Relaxed crystal structures

PbHgBr4 (C2/m), relaxed in optB86b-vdW:
{"group": "C2/m", "cell": {"a": 14.442, "b": 4.229, "c": 7.363, "beta": 119.91}, "sites": [["Pb", "2a", 0, 0, 0], ["Hg", "2d", 0, 0.5, 0.5], ["Br", "4i", 0.1305, 0, 0.779], ["Br", "4i", 0.3676, 0, 0.6798]]}

HgBr (I4/mmm), relaxed in optB86b-vdW:
{"group": "I4/mmm", "cell": {"a": 4.643, "c": 11.3}, "sites": [["Hg", "4e", 0, 0, 0.1152], ["Br", "4e", 0, 0, 0.3456]]}

PbBr2 (Pnma), relaxed in optB86b-vdW:
{"group": "Pnma", "cell": {"a": 7.995, "b": 4.738, "c": 9.621}, "sites": [["Pb", "4c", 0.2341, 0.25, 0.0907], ["Br", "4c", 0.1418, 0.25, 0.4194], ["Br", "4c", 0.0167, 0.25, 0.8375]]}

HgBr2 (Cmc21), relaxed in optB86b-vdW:
{"group": "Cmc2_1", "cell": {"a": 4.409, "b": 6.944, "c": 12.492}, "sites": [["Hg", "4a", 0, 0.3402, 0], ["Br", "4a", 0, 0.069, 0.1337], ["Br", "4a", 0, 0.3882, 0.3668]]}

PbBr2 (Fm-3m), relaxed in optB86b-vdW:
{"group": "Fm-3m", "cell": {"a": 7.336}, "sites": [["Pb", "4a", 0, 0, 0], ["Br", "8c", 0.25, 0.25, 0.25]]}

PbBr2 (Pnnm), relaxed in optB86b-vdW:
{"group": "Pnnm", "cell": {"a": 6.854, "b": 7.126, "c": 4.473}, "sites": [["Pb", "2a", 0, 0, 0], ["Br", "4g", 0.2408, 0.3571, 0]]}

HgBr (R-3m), relaxed in optB86b-vdW:
{"group": "R-3m", "cell": {"a": 5.693, "c": 16.006}, "sites": [["Hg", "6c", 0, 0, 0.0808], ["Br", "6c", 0, 0, 0.2415]]}

HgBr (C2/m), relaxed in optB86b-vdW:
{"group": "C2/m", "cell": {"a": 6.89, "b": 4.218, "c": 9.069, "beta": 107.97}, "sites": [["Hg", "4i", 0.9606, 0, 0.1324], ["Br", "4i", 0.7474, 0, 0.3251]]}

Pb2HgBr6 (R-3), relaxed in optB86b-vdW:
{"group": "R-3", "cell": {"a": 7.448, "c": 18.623}, "sites": [["Hg", "3a", 0, 0, 0], ["Pb", "6c", 0, 0, 0.3238], ["Br", "18f", 0.2999, -0.026, 0.0882]]}

Pb2HgBr6 (P-31m), relaxed in optB86b-vdW:
{"group": "P-31m", "cell": {"a": 7.427, "c": 6.337}, "sites": [["Hg", "1a", 0, 0, 0], ["Pb", "2c", "1/3", "2/3", 0], ["Br", "6k", 0.3143, 0, 0.2626]]}

Pb2HgBr6 (C2/m), relaxed in optB86b-vdW:
{"group": "C2/m", "cell": {"a": 7.425, "b": 12.93, "c": 6.719, "beta": 110.97}, "sites": [["Hg", "2a", 0, 0, 0], ["Pb", "4g", 0, 0.3316, 0], ["Br", "4i", 0.774, 0, 0.2573], ["Br", "8j", 0.2444, 0.1577, 0.2675]]}

Pb2HgBr6 (P-31m), relaxed in optB86b-vdW:
{"group": "P-31m", "cell": {"a": 7.387, "c": 6.416}, "sites": [["Hg", "1a", 0, 0, 0], ["Pb", "2d", "1/3", "2/3", 0.5], ["Br", "6k", 0.3288, 0, 0.2292]]}

PbBr2 (P-3m1), relaxed in rev-vdW-DF2:
{"group": "P-3m1", "cell": {"a": 4.418, "c": 6.286}, "sites": [["Pb", "1a", 0, 0, 0], ["Br", "2d", "1/3", "2/3", 0.2688]]}

PbHgBr3 (C2/m), relaxed in optB86b-vdW:
{"group": "C2/m", "cell": {"a": 7.579, "b": 15.246, "c": 6.568, "beta": 115.17}, "sites": [["Hg", "4i", 0.0906, 0, 0.2205], ["Pb", "4g", 0, 0.3262, 0], ["Br", "4i", 0.7123, 0, 0.3343], ["Br", "8j", 0.2601, 0.1915, 0.2663]]}

Pb2HgBr6 (P-1), relaxed in rev-vdW-DF2:
{"group": "P-1", "cell": {"a": 4.301, "b": 11.624, "c": 7.552, "alpha": 56.96, "beta": 75.81, "gamma": 78.36}, "sites": [["Hg", "1a", 0, 0, 0], ["Pb", "2i", 0.3367, 0.3335, -0.0072], ["Br", "2i", 0.819, 0.1347, 0.2612], ["Br", "2i", 0.1737, 0.4486, 0.281], ["Br", "2i", 0.3909, 0.8205, 0.2578]]}

Pb2HgBr6 (P-1), relaxed in rev-vdW-DF2:
{"group": "P-1", "cell": {"a": 4.404, "b": 12.061, "c": 5.955, "alpha": 71.56, "beta": 88.23, "gamma": 83.77}, "sites": [["Hg", "1a", 0, 0, 0], ["Pb", "2i", 0.2941, 0.351, -0.126], ["Br", "2i", 0.8245, 0.2132, 0.1719], ["Br", "2i", 0.2576, 0.4519, 0.2839], ["Br", "2i", 0.6442, 0.8815, 0.3023]]}

Pb2HgBr6 (P-1), relaxed in optB86b-vdW:
{"group": "P-1", "cell": {"a": 4.381, "b": 12.014, "c": 5.949, "alpha": 71.7, "beta": 88.29, "gamma": 83.6}, "sites": [["Hg", "1a", 0, 0, 0], ["Pb", "2i", 0.2955, 0.3507, -0.1286], ["Br", "2i", 0.8274, 0.2128, 0.1717], ["Br", "2i", 0.2583, 0.4515, 0.2836], ["Br", "2i", 0.6412, 0.8822, 0.3029]]}
